Relaxed point defects in BaPb2Ti2O7 (Imm2)

Each is one defect in a periodic cell, named by the atoms that it adds and removes. Nearby atoms may have rearranged, and its site needn't be the most stable one. Unless it was free, the lattice is the bulk crystal's, which may come from another functional.

Ti in place of one O atom (Ba9O62Pb18Ti19, charge +4), loosely relaxed in r2SCAN:
108
Lattice="-11.7122 0 0 0 0 -12.4728 -5.8561 -10.4838 -6.2364" pbc="T T T"
O -5.856 -8.393 -16.879
O -13.671 -8.405 -16.849
O -9.756 -8.405 -16.849
Ba -15.633 -10.428 -16.682
Ba -11.713 -10.416 -16.673
Ba -7.794 -10.427 -16.683
O -5.856 -6.517 -14.953
O -9.788 -6.469 -14.851
O -15.615 -8.404 -14.791
O -11.713 -8.447 -14.755
O -7.809 -8.403 -14.793
O -13.64 -6.47 -14.85
O -5.856 -10.454 -14.697
Ti -13.66 -8.319 -14.554
Ti -9.764 -8.316 -14.557
Ti -5.856 -8.396 -14.54
Pb -13.634 -3.892 -14.208
Pb -9.792 -3.891 -14.21
Pb -5.859 -4.586 -13.275
O -11.71 -3.937 -12.774
Ba -11.71 -10.342 -12.655
O -13.686 -8.382 -12.714
O -9.741 -8.38 -12.717
O -5.857 -8.397 -12.714
O -9.782 -1.939 -12.684
O -1.928 -1.943 -12.679
Ba -15.644 -10.405 -12.6
Ba -7.778 -10.404 -12.601
O -8.096 -3.893 -12.517
O -3.623 -3.892 -12.526
O -5.858 -2.146 -12.467
Ti -11.712 -2.014 -12.36
Ti -7.806 -1.989 -12.286
Ti -3.91 -1.991 -12.288
Pb -11.71 -6.556 -12.156
Pb -7.882 -6.71 -12.113
Pb -3.828 -6.709 -12.114
O -15.601 -8.55 -10.577
O -7.825 -8.554 -10.577
O -11.713 -8.498 -10.594
O -13.663 -6.573 -10.603
O -9.762 -6.574 -10.602
O -5.858 -6.635 -10.467
O -11.712 -2.078 -10.532
O -7.902 -1.965 -10.484
O -3.814 -1.969 -10.485
Ti -13.644 -8.468 -10.329
Ti -9.78 -8.469 -10.325
Ti -5.857 -8.498 -10.294
Pb -13.81 -3.874 -10.176
Pb -9.613 -3.874 -10.183
Pb -5.855 -3.976 -10.012
O -7.805 -3.93 -8.611
O -3.904 -3.929 -8.606
O -5.858 -8.583 -8.476
O -13.677 -8.519 -8.523
O -9.749 -8.52 -8.52
O -5.856 -1.986 -8.537
O -9.766 -2.035 -8.442
O -1.946 -2.031 -8.446
O -7.828 -0.006 -8.442
O -3.885 -0.006 -8.443
Ba -11.711 -10.447 -8.301
Ti -11.712 -1.958 -8.263
Ti -7.804 -1.921 -8.307
Ti -3.906 -1.92 -8.306
Pb -11.713 -6.622 -8.167
Pb -7.807 -6.651 -8.116
Pb -3.903 -6.651 -8.115
O -11.716 -4.01 -8.068
O -13.609 -6.517 -6.586
O -9.819 -6.517 -6.585
O -5.859 -6.533 -6.606
O -15.599 -8.458 -6.449
O -11.713 -8.474 -6.42
O -7.827 -8.458 -6.448
Pb -5.854 -4.062 -6.411
O -7.71 -1.952 -6.411
O -4 -1.95 -6.409
O -11.712 -1.883 -6.437
O -5.857 -10.471 -6.328
Pb -13.466 -4.009 -6.344
Pb -9.958 -4.007 -6.345
Ti -5.857 -8.479 -6.237
Ti -13.657 -8.406 -6.2
Ti -9.77 -8.404 -6.2
O -11.712 -3.959 -4.736
O -7.192 -3.776 -4.482
O -4.513 -3.778 -4.479
Ti -7.967 -1.932 -4.46
Ti -3.741 -1.932 -4.459
O -7.738 -0.056 -4.37
O -3.98 -0.056 -4.368
O -9.74 -2.073 -4.332
O -1.969 -2.071 -4.334
O -11.711 -0.075 -4.301
Ti -11.71 -2.038 -4.188
Pb -7.756 -6.557 -3.951
Pb -11.715 -6.501 -3.963
Pb -3.953 -6.558 -3.949
Ti -5.852 -3.191 -3.19
O -7.319 -2.114 -2.616
O -4.386 -2.116 -2.611
O -11.713 -2.103 -2.379
Ba -9.749 -0.054 -2.113
Ba -1.964 -0.057 -2.111
O -3.926 -0.051 -0.105
O -7.787 -0.049 -0.107

Ti in place of one O atom (Ba9O62Pb18Ti19, charge +6), loosely relaxed in r2SCAN:
108
Lattice="-11.7122 0 0 0 0 -12.4728 -5.8561 -10.4838 -6.2364" pbc="T T T"
O -13.698 -8.408 -16.845
O -9.727 -8.406 -16.844
O -5.858 -8.22 -16.799
Ba -15.637 -10.417 -16.679
Ba -11.712 -10.396 -16.66
Ba -7.788 -10.418 -16.678
O -5.853 -5.356 -15.2
O -13.576 -6.461 -14.867
O -9.851 -6.459 -14.867
O -15.678 -8.199 -14.797
O -7.746 -8.199 -14.797
O -13.735 -10.432 -14.682
O -9.688 -10.435 -14.682
O -5.857 -10.347 -14.685
O -11.712 -8.47 -14.732
Ti -5.856 -8.559 -14.563
Ti -13.643 -8.312 -14.574
Ti -9.783 -8.309 -14.576
Pb -13.624 -3.906 -14.19
Pb -9.798 -3.906 -14.188
Pb -5.853 -4.526 -12.904
O -13.715 -8.388 -12.726
O -9.71 -8.385 -12.728
O -5.857 -8.365 -12.729
O -11.709 -3.935 -12.734
O -9.787 -1.928 -12.657
O -1.921 -1.929 -12.655
Ba -15.664 -10.454 -12.554
Ba -7.761 -10.458 -12.556
Ba -11.712 -10.341 -12.643
O -5.856 -2.184 -12.5
O -8.125 -3.894 -12.432
O -3.585 -3.891 -12.441
Ti -11.711 -2.039 -12.323
Pb -15.459 -6.792 -12.181
Pb -7.964 -6.786 -12.184
Ti -7.832 -1.97 -12.249
Ti -3.878 -1.971 -12.249
Pb -11.714 -6.565 -12.144
O -15.593 -8.563 -10.58
O -7.833 -8.564 -10.582
O -11.712 -8.529 -10.585
O -13.65 -6.611 -10.596
O -9.773 -6.608 -10.598
O -5.86 -6.618 -10.504
O -11.709 -2.075 -10.501
O -7.887 -1.928 -10.461
O -3.824 -1.932 -10.461
Ti -13.636 -8.501 -10.289
Ti -9.789 -8.499 -10.289
Ti -5.859 -8.439 -10.311
Pb -13.868 -3.93 -10.226
Pb -9.555 -3.935 -10.231
Pb -5.858 -3.86 -9.899
O -7.812 -3.891 -8.604
O -3.898 -3.894 -8.603
O -13.663 -8.55 -8.489
O -5.858 -8.551 -8.486
O -9.762 -8.549 -8.489
O -5.857 -1.933 -8.518
O -9.785 -1.995 -8.44
O -1.928 -1.999 -8.443
Ti -11.713 -2.162 -8.256
Ti -7.855 -1.873 -8.287
Ti -3.862 -1.874 -8.286
Pb -11.713 -6.648 -8.158
Pb -7.812 -6.675 -8.143
Pb -3.9 -6.675 -8.143
O -11.71 -4.037 -8.079
O -13.6 -6.532 -6.569
O -9.824 -6.533 -6.569
O -5.856 -6.524 -6.642
Pb -5.856 -4.092 -6.612
O -11.712 -8.516 -6.424
O -15.605 -8.434 -6.424
O -7.82 -8.433 -6.423
O -11.712 -1.915 -6.443
O -7.753 -1.894 -6.416
O -3.961 -1.895 -6.414
O -5.857 -10.411 -6.264
Pb -13.493 -4.024 -6.282
Pb -9.927 -4.025 -6.281
Ti -13.644 -8.412 -6.209
Ti -9.784 -8.412 -6.209
Ti -5.858 -8.442 -6.209
O -11.71 -3.988 -4.718
O -7.194 -3.808 -4.732
O -4.52 -3.809 -4.731
Ti -7.964 -1.975 -4.422
Ti -3.749 -1.974 -4.421
O -9.732 -2.123 -4.287
O -1.98 -2.124 -4.286
O -11.712 -0.125 -4.283
O -7.722 -0.11 -4.294
O -3.989 -0.11 -4.295
Ti -11.712 -2.047 -4.156
Pb -7.856 -6.566 -4.049
Pb -3.859 -6.564 -4.049
Pb -11.715 -6.446 -3.988
Ti -5.859 -3.682 -3.397
O -7.231 -2.385 -2.718
O -4.483 -2.385 -2.718
O -11.711 -2.134 -2.343
Ba -5.856 -0.121 -2.068
Ba -9.792 -0.038 -2.094
Ba -1.92 -0.04 -2.094
O -7.787 -0.075 -0.118
O -3.922 -0.075 -0.117

Ti in place of one O atom (Ba9O62Pb18Ti19, charge -2, atomic moments summing to 1.6 μB), loosely relaxed in r2SCAN:
108
Lattice="-11.7122 0 0 0 0 -12.4728 -5.8561 -10.4838 -6.2364" pbc="T T T"
O -13.568 -8.481 -16.834
O -5.812 -8.501 -16.771
O -9.554 -8.299 -16.757
Ba -15.571 -10.473 -16.718
Ti -7.59 -7.762 -16.689
Pb -6.259 -5.402 -14.98
O -7.795 -8.494 -14.877
O -13.634 -6.541 -14.841
O -13.641 -10.452 -14.723
O -15.596 -8.471 -14.699
O -11.673 -8.538 -14.747
Ti -5.78 -8.619 -14.537
Ti -13.603 -8.473 -14.484
Ti -9.787 -8.345 -14.431
Pb -13.578 -3.942 -14.357
O -9.894 -6.549 -14.316
Pb -9.755 -3.789 -14.04
O -13.601 -8.483 -12.667
O -5.869 -8.463 -12.715
O -11.701 -3.917 -12.674
O -9.731 -8.584 -12.608
O -3.641 -4.08 -12.553
O -5.825 -2.042 -12.602
O -1.934 -1.976 -12.634
O -9.768 -1.893 -12.613
Ba -7.788 -10.468 -12.478
Ba -15.588 -10.446 -12.469
Ti -3.913 -2.292 -12.528
O -8.07 -3.926 -12.37
Ti -7.7 -2.093 -12.41
Ti -11.718 -1.999 -12.396
Pb -3.992 -6.558 -12.302
Pb -7.648 -6.454 -12.261
Pb -11.602 -6.59 -12.17
O -5.773 -6.523 -10.717
O -3.901 -2.11 -10.66
O -13.646 -6.52 -10.577
O -9.813 -6.534 -10.594
O -11.708 -1.988 -10.561
O -7.756 -1.928 -10.565
O -5.809 -10.399 -10.502
O -15.567 -8.481 -10.534
O -11.695 -8.494 -10.543
O -7.779 -8.45 -10.501
Ba -2.033 -0.254 -10.47
Ba -5.757 -0.005 -10.455
O -9.753 -10.466 -10.427
Ti -9.7 -8.455 -10.306
Ti -5.82 -8.479 -10.306
Ti -13.628 -8.376 -10.305
Pb -13.747 -3.965 -10.198
Pb -9.657 -3.888 -10.217
Pb -5.785 -3.881 -10.091
O -3.874 -4.009 -8.651
O -7.885 -3.95 -8.593
O -13.602 -8.475 -8.464
O -5.815 -8.488 -8.456
O -11.654 -3.963 -8.546
O -1.936 -2.07 -8.498
O -9.761 -1.975 -8.529
O -5.836 -2.042 -8.517
O -0.02 0 -8.465
O -9.698 -8.464 -8.445
O -3.874 -0.131 -8.426
Ba -7.78 -10.472 -8.336
Ti -11.717 -2.102 -8.321
Ti -7.762 -1.947 -8.335
Ti -3.893 -2.023 -8.194
Pb -11.648 -6.501 -8.081
Pb -7.79 -6.445 -8.075
Pb -3.801 -6.494 -8.031
O -9.698 -6.423 -6.689
O -5.733 -6.535 -6.593
O -13.564 -6.484 -6.463
O -11.685 -2.002 -6.463
O -7.867 -1.874 -6.545
O -13.572 -10.444 -6.361
O -15.523 -8.49 -6.394
O -3.849 -2.036 -6.391
O -5.88 -10.449 -6.349
O -9.701 -10.303 -6.316
Ti -5.756 -8.463 -6.337
O -11.643 -8.378 -6.335
Ti -9.736 -8.433 -6.26
Pb -9.692 -3.605 -6.346
Ti -13.625 -8.516 -6.248
O -7.745 -8.291 -6.173
Ba -5.819 -0.041 -6.213
Pb -13.655 -3.85 -5.98
Pb -5.74 -4.186 -5.54
O -7.842 -3.703 -4.772
O -11.954 -3.902 -4.349
O -3.568 -3.881 -4.286
O -9.784 -1.986 -4.338
O -1.914 -1.807 -4.296
O -5.792 -2.009 -4.247
O -7.778 -0.04 -4.232
Pb -12.035 -6.622 -4.126
Ti -11.701 -2.068 -4.08
Ti -7.777 -1.951 -4.031
Ti -3.849 -2.022 -3.993
Pb -3.859 -6.543 -3.931
Pb -8.98 -5.477 -3.948
O -11.698 -2.008 -2.242
O -7.869 -2.041 -2.215
O -3.794 -2.011 -2.153
Ba -9.723 -0.001 -2.122
Ba -5.801 -0.038 -2.088

Ti in place of one O atom (Ba9O62Pb18Ti19, charge -4), loosely relaxed in r2SCAN:
108
Lattice="-11.7122 0 0 0 0 -12.4728 -5.8561 -10.4838 -6.2364" pbc="T T T"
O -13.596 -8.526 -16.866
O -9.84 -8.446 -16.908
O -5.945 -8.431 -16.787
Ba -11.696 -10.462 -16.709
Ba -7.876 -10.419 -16.704
O -13.615 -6.521 -14.963
O -15.617 -8.484 -14.856
O -9.823 -6.507 -14.789
O -17.562 -10.476 -14.691
O -9.772 -10.432 -14.685
Ti -5.909 -8.582 -14.712
Ti -13.66 -8.46 -14.69
O -11.713 -8.478 -14.718
O -7.86 -8.428 -14.663
Ti -9.775 -8.431 -14.454
Pb -13.687 -3.931 -14.382
Pb -5.608 -5.17 -14.316
Pb -9.788 -3.841 -14.194
Ti -15.799 -7.778 -13.007
O -13.849 -8.389 -12.747
O -11.789 -3.907 -12.716
O -3.437 -3.761 -12.681
O -9.834 -1.913 -12.684
O -5.819 -8.565 -12.63
O -9.841 -8.496 -12.614
O -5.872 -2.038 -12.564
O -1.905 -1.762 -12.644
Ba -11.783 -10.47 -12.534
Ba -7.813 -10.46 -12.518
Pb -7.637 -6.36 -12.466
Ti -3.912 -1.973 -12.492
O -8.207 -3.936 -12.396
Ti -11.769 -2.008 -12.415
Ti -7.77 -2.04 -12.45
Pb -11.756 -6.591 -12.192
Pb -3.933 -5.646 -11.48
O -15.652 -8.371 -10.817
O -11.774 -8.621 -10.629
O -7.865 -8.594 -10.551
O -11.755 -1.979 -10.569
O -3.896 -2.002 -10.612
O -7.867 -1.934 -10.598
O -13.412 -6.561 -10.523
O -10.007 -6.545 -10.545
O -6.177 -6.549 -10.521
Ba -9.761 0.001 -10.515
Ti -13.701 -8.43 -10.395
Ti -9.779 -8.414 -10.406
Ti -5.929 -8.381 -10.419
Pb -9.612 -3.924 -10.286
Pb -5.838 -3.757 -10.104
Pb -13.682 -3.74 -10.088
O -7.858 -3.933 -8.65
O -13.775 -8.518 -8.577
O -9.814 -8.504 -8.563
O -5.817 -8.463 -8.569
O -11.785 -3.948 -8.516
O -9.791 -1.978 -8.512
O -5.883 -1.927 -8.521
O -1.977 -1.937 -8.502
O -7.85 0.001 -8.457
Ba -15.661 -10.468 -8.36
Ba -7.812 -10.426 -8.392
O -3.966 -3.852 -8.435
Ti -11.698 -2.09 -8.298
Ti -7.836 -2.004 -8.312
Pb -11.719 -6.569 -8.207
Ti -3.922 -1.962 -8.23
Pb -7.758 -6.576 -8.104
Pb -3.92 -6.56 -7.993
O -13.648 -6.551 -6.605
O -9.838 -6.515 -6.637
O -5.874 -6.491 -6.567
O -11.741 -8.493 -6.512
O -7.832 -8.44 -6.485
O -11.739 -2.016 -6.46
O -7.806 -2.04 -6.497
O -9.795 -10.456 -6.394
O -15.626 -8.441 -6.409
O -3.954 -1.901 -6.425
O -5.845 -10.37 -6.331
Ti -9.79 -8.404 -6.258
Ti -13.655 -8.452 -6.227
Ti -5.881 -8.44 -6.171
Ba -9.76 -0.239 -6.233
Pb -9.776 -3.986 -5.96
Pb -13.618 -3.882 -6.016
Pb -5.833 -3.853 -5.962
O -3.834 -3.908 -4.601
O -11.73 -3.985 -4.489
O -7.866 -3.927 -4.52
O -1.948 -2.019 -4.375
O -9.781 -2.084 -4.324
O -5.887 -2.032 -4.335
O -11.688 -0.077 -4.282
O -7.884 -0.077 -4.283
O -3.939 -0.072 -4.287
Ti -11.736 -2.015 -4.099
Ti -3.916 -1.984 -4.091
Pb -3.85 -6.34 -3.965
Ti -7.813 -2.071 -4.021
Pb -11.634 -6.57 -3.919
Pb -7.827 -6.324 -3.808
O -11.746 -2.025 -2.274
O -3.836 -1.98 -2.275
O -7.886 -2.065 -2.205
Ba -5.877 -0.023 -2.152
O -7.822 -0.01 -0.161

Ti in place of one O atom (Ba9O62Pb18Ti19, charge +3, atomic moments summing to 0.7 μB), loosely relaxed in r2SCAN:
108
Lattice="-11.7122 0 0 0 0 -12.4728 -5.8561 -10.4838 -6.2364" pbc="T T T"
O -13.665 -8.418 -16.854
O -9.761 -8.418 -16.854
O -5.858 -8.4 -16.881
Ba -15.635 -10.421 -16.675
Ba -11.712 -10.42 -16.669
Ba -7.793 -10.422 -16.677
O -5.854 -6.523 -14.96
O -13.636 -6.473 -14.85
O -15.613 -8.404 -14.778
O -7.81 -8.403 -14.777
O -9.791 -6.474 -14.85
O -13.679 -10.48 -14.673
O -9.746 -10.478 -14.675
O -5.856 -10.429 -14.689
O -11.713 -8.447 -14.747
Ti -5.855 -8.405 -14.535
Ti -13.659 -8.328 -14.54
Ti -9.764 -8.328 -14.54
Pb -13.644 -3.887 -14.221
Pb -9.78 -3.884 -14.211
Pb -5.859 -4.517 -13.31
O -11.709 -3.93 -12.773
O -13.676 -8.385 -12.705
O -9.75 -8.387 -12.705
O -5.855 -8.385 -12.699
O -9.786 -1.928 -12.689
O -1.925 -1.934 -12.684
Ba -15.64 -10.411 -12.592
Ba -11.713 -10.367 -12.631
Ba -7.781 -10.412 -12.593
O -3.623 -3.883 -12.552
O -8.115 -3.89 -12.494
O -5.862 -2.129 -12.433
Ti -11.713 -2.011 -12.365
Ti -7.81 -1.984 -12.285
Ti -3.902 -1.99 -12.29
Pb -11.716 -6.56 -12.163
Pb -7.832 -6.688 -12.125
Pb -3.878 -6.683 -12.117
O -15.605 -8.545 -10.573
O -11.712 -8.492 -10.594
O -7.819 -8.547 -10.572
O -13.667 -6.565 -10.597
O -9.755 -6.562 -10.601
O -11.714 -2.061 -10.535
O -3.803 -1.968 -10.49
O -7.911 -1.948 -10.486
O -5.855 -6.637 -10.436
Ti -13.65 -8.453 -10.331
Ti -9.777 -8.451 -10.332
Ti -5.858 -8.502 -10.286
Pb -9.609 -3.884 -10.193
Pb -13.779 -3.871 -10.145
Pb -5.845 -3.977 -10.024
O -7.814 -3.927 -8.627
O -3.883 -3.926 -8.598
O -5.854 -1.989 -8.552
O -5.858 -8.596 -8.47
O -13.67 -8.517 -8.523
O -9.755 -8.517 -8.524
O -1.944 -2.004 -8.451
O -9.77 -2.015 -8.44
Ti -11.709 -1.978 -8.275
Ti -7.807 -1.923 -8.299
Ti -3.905 -1.92 -8.295
Pb -11.713 -6.623 -8.151
Pb -7.813 -6.64 -8.104
Pb -3.899 -6.64 -8.103
O -11.74 -3.983 -8.122
O -13.613 -6.52 -6.579
O -9.815 -6.521 -6.576
O -5.858 -6.534 -6.608
O -15.599 -8.462 -6.452
O -7.828 -8.462 -6.453
O -11.713 -8.484 -6.438
Pb -5.855 -4.028 -6.425
O -7.714 -1.962 -6.42
O -3.995 -1.954 -6.418
O -11.711 -1.899 -6.441
O -5.858 -10.468 -6.331
Pb -13.482 -3.977 -6.312
Pb -9.95 -3.968 -6.315
Ti -5.857 -8.479 -6.24
Ti -13.656 -8.412 -6.203
Ti -9.772 -8.41 -6.204
O -11.711 -3.98 -4.731
O -7.225 -3.842 -4.498
O -4.486 -3.84 -4.499
O -9.746 -2.093 -4.369
O -1.965 -2.088 -4.361
Ti -7.94 -1.92 -4.419
Ti -3.769 -1.916 -4.418
O -7.756 -0.046 -4.362
O -3.957 -0.043 -4.36
O -11.709 -0.077 -4.301
Ti -11.711 -2.039 -4.188
Pb -11.711 -6.505 -3.955
Pb -7.758 -6.555 -3.946
Pb -3.951 -6.556 -3.944
Ti -5.857 -3.284 -3.279
O -7.358 -2.153 -2.613
O -4.357 -2.151 -2.617
O -11.71 -2.097 -2.376
Ba -9.747 -0.051 -2.116
Ba -1.968 -0.054 -2.114
Ba -5.855 -0.008 -2.09
O -3.926 -0.053 -0.119
O -7.788 -0.048 -0.119

Ti in place of one O atom (Ba9O62Pb18Ti19, charge +5, atomic moments summing to 0.7 μB), loosely relaxed in r2SCAN:
108
Lattice="-11.7122 0 0 0 0 -12.4728 -5.8561 -10.4838 -6.2364" pbc="T T T"
O -13.671 -8.422 -16.847
O -9.755 -8.421 -16.846
O -5.857 -8.262 -16.828
Ba -15.635 -10.406 -16.664
Ba -7.788 -10.406 -16.663
Ba -11.714 -10.395 -16.641
O -5.856 -5.597 -15.433
O -15.677 -8.194 -14.802
O -7.747 -8.193 -14.804
O -13.566 -6.448 -14.846
O -9.863 -6.445 -14.846
O -13.733 -10.435 -14.67
O -9.688 -10.44 -14.67
O -5.857 -10.325 -14.673
O -11.712 -8.46 -14.713
Ti -5.856 -8.53 -14.563
Ti -13.653 -8.295 -14.56
Ti -9.776 -8.288 -14.562
Pb -13.628 -3.902 -14.185
Pb -9.795 -3.902 -14.185
Pb -5.855 -4.416 -13.094
O -13.723 -8.377 -12.717
O -9.703 -8.374 -12.719
O -5.857 -8.345 -12.721
O -11.711 -3.93 -12.733
O -9.79 -1.925 -12.655
O -1.92 -1.924 -12.651
Ba -15.648 -10.451 -12.555
Ba -7.776 -10.451 -12.556
Ba -11.711 -10.337 -12.649
O -8.119 -3.882 -12.425
O -3.595 -3.878 -12.436
O -5.856 -2.122 -12.424
Ti -11.711 -2.033 -12.32
Pb -3.817 -6.751 -12.16
Pb -7.898 -6.748 -12.165
Pb -11.714 -6.563 -12.154
Ti -7.833 -1.96 -12.234
Ti -3.876 -1.961 -12.235
O -15.604 -8.568 -10.574
O -7.822 -8.567 -10.574
O -11.712 -8.509 -10.601
O -13.669 -6.597 -10.593
O -9.756 -6.593 -10.596
O -11.709 -2.064 -10.494
O -7.913 -1.92 -10.452
O -3.798 -1.924 -10.451
O -5.857 -6.628 -10.448
Ti -13.644 -8.484 -10.311
Ti -9.783 -8.48 -10.311
Ti -5.86 -8.461 -10.289
Pb -13.854 -3.921 -10.211
Pb -9.566 -3.927 -10.218
Pb -5.853 -3.933 -9.953
O -7.816 -3.899 -8.621
O -3.89 -3.904 -8.617
O -5.86 -8.584 -8.467
O -13.662 -8.547 -8.508
O -9.763 -8.545 -8.509
O -5.854 -1.94 -8.53
O -9.785 -1.996 -8.428
O -1.924 -2 -8.432
Ti -7.835 -1.89 -8.286
Ti -3.877 -1.886 -8.286
Pb -11.713 -6.657 -8.157
Ti -11.711 -2.159 -8.243
Pb -7.822 -6.674 -8.13
Pb -3.892 -6.672 -8.132
O -11.71 -4.032 -8.076
O -13.599 -6.537 -6.58
O -9.829 -6.538 -6.58
O -5.857 -6.533 -6.63
Pb -5.854 -4.069 -6.576
O -11.713 -8.521 -6.443
O -15.602 -8.445 -6.43
O -7.824 -8.444 -6.429
O -11.712 -1.906 -6.432
O -7.728 -1.917 -6.417
O -3.985 -1.918 -6.416
O -5.857 -10.43 -6.273
Pb -13.497 -4.027 -6.273
Pb -9.927 -4.031 -6.27
Ti -5.856 -8.47 -6.231
Ti -13.641 -8.423 -6.203
Ti -9.787 -8.423 -6.202
O -11.711 -3.989 -4.718
O -7.22 -3.825 -4.69
O -4.484 -3.83 -4.689
Ti -7.955 -1.986 -4.399
Ti -3.758 -1.983 -4.403
O -9.737 -2.121 -4.297
O -1.976 -2.12 -4.298
O -11.712 -0.119 -4.28
O -7.717 -0.109 -4.308
O -3.992 -0.105 -4.311
Ti -11.712 -2.045 -4.16
Pb -7.791 -6.55 -4.096
Pb -3.919 -6.549 -4.095
Pb -11.719 -6.46 -3.969
Ti -5.854 -3.751 -3.34
O -7.265 -2.359 -2.697
O -4.451 -2.353 -2.703
O -11.713 -2.132 -2.347
Ba -5.855 -0.114 -2.079
Ba -9.777 -0.047 -2.1
Ba -1.94 -0.049 -2.1
O -7.797 -0.063 -0.119
O -3.914 -0.062 -0.116

Ti in place of one O atom (Ba9O62Pb18Ti19, charge +7, atomic moments summing to 0.9 μB), relaxed in r2SCAN:
108
Lattice="-11.7122 0 0 0 0 -12.4728 -5.8561 -10.4838 -6.2364" pbc="T T T"
O -13.703 -8.4 -16.844
O -9.721 -8.398 -16.844
O -5.856 -8.178 -16.827
Ba -15.637 -10.421 -16.688
Ba -11.712 -10.382 -16.678
Ba -7.789 -10.421 -16.689
O -5.848 -5.349 -15.232
O -9.861 -6.437 -14.85
O -15.684 -8.192 -14.814
O -7.741 -8.193 -14.814
O -13.565 -6.437 -14.848
O -13.741 -10.432 -14.697
O -9.683 -10.434 -14.697
O -5.857 -10.351 -14.693
O -11.714 -8.466 -14.738
Ti -5.858 -8.555 -14.562
Ti -13.648 -8.273 -14.592
Ti -9.784 -8.273 -14.592
Pb -13.659 -3.933 -14.223
Pb -9.766 -3.931 -14.223
Pb -5.853 -4.54 -12.948
O -13.724 -8.386 -12.742
O -9.705 -8.385 -12.742
O -5.855 -8.362 -12.731
O -11.71 -3.981 -12.711
Ba -11.712 -10.306 -12.645
O -9.807 -1.935 -12.626
O -1.903 -1.936 -12.621
Ba -15.674 -10.439 -12.547
Ba -7.752 -10.436 -12.549
O -8.133 -3.896 -12.476
O -3.58 -3.894 -12.481
O -5.856 -2.204 -12.498
Ti -11.713 -2.136 -12.329
Pb -15.444 -6.791 -12.167
Pb -7.984 -6.789 -12.169
Ti -7.838 -1.991 -12.235
Ti -3.875 -1.992 -12.235
Pb -11.714 -6.574 -12.139
O -15.596 -8.565 -10.552
O -7.831 -8.566 -10.552
O -11.712 -8.544 -10.573
O -13.642 -6.618 -10.577
O -9.784 -6.615 -10.576
O -5.86 -6.615 -10.465
O -11.71 -2.149 -10.492
O -7.886 -1.993 -10.43
O -3.826 -1.994 -10.43
Ti -13.63 -8.501 -10.263
Ti -9.797 -8.499 -10.263
Ti -5.86 -8.431 -10.291
Pb -13.865 -3.901 -10.182
Pb -9.562 -3.902 -10.181
Pb -5.857 -3.859 -9.916
O -13.652 -8.561 -8.464
O -9.774 -8.561 -8.464
O -9.767 -2.044 -8.451
O -1.944 -2.045 -8.454
O -5.856 -1.898 -8.5
O -5.858 -8.53 -8.449
O -7.676 -3.934 -8.447
O -4.032 -3.935 -8.449
Ti -11.712 -2.168 -8.259
Ti -7.835 -1.823 -8.277
Ti -3.878 -1.825 -8.276
Pb -7.805 -6.658 -8.166
Pb -3.904 -6.658 -8.164
Pb -11.713 -6.641 -8.175
O -11.71 -4.039 -8.117
O -5.855 -6.381 -6.697
Pb -5.856 -4.102 -6.668
O -13.562 -6.527 -6.549
O -9.862 -6.528 -6.549
O -11.714 -1.934 -6.453
O -11.712 -8.544 -6.409
O -15.609 -8.388 -6.417
O -7.814 -8.387 -6.416
O -7.771 -1.83 -6.416
O -3.939 -1.829 -6.416
Pb -13.491 -4.015 -6.265
Pb -9.93 -4.015 -6.265
O -5.856 -10.344 -6.246
Ti -5.857 -8.479 -6.241
Ti -13.633 -8.386 -6.216
Ti -9.793 -8.387 -6.217
O -7.17 -3.786 -4.84
O -4.538 -3.785 -4.841
O -11.71 -3.988 -4.701
Ti -7.968 -1.961 -4.461
Ti -3.742 -1.96 -4.462
O -9.736 -2.127 -4.298
O -1.975 -2.129 -4.297
O -11.712 -0.128 -4.261
O -7.721 -0.115 -4.273
O -3.988 -0.115 -4.272
Pb -7.822 -6.596 -4.105
Pb -3.897 -6.591 -4.106
Ti -11.711 -2.044 -4.126
Pb -11.715 -6.434 -4
Ti -5.852 -3.676 -3.442
O -7.226 -2.451 -2.77
O -4.482 -2.45 -2.769
O -11.713 -2.126 -2.313
Ba -5.858 -0.154 -2.062
Ba -9.785 -0.044 -2.084
Ba -1.927 -0.045 -2.083
O -7.802 -0.111 -0.1
O -3.909 -0.112 -0.101
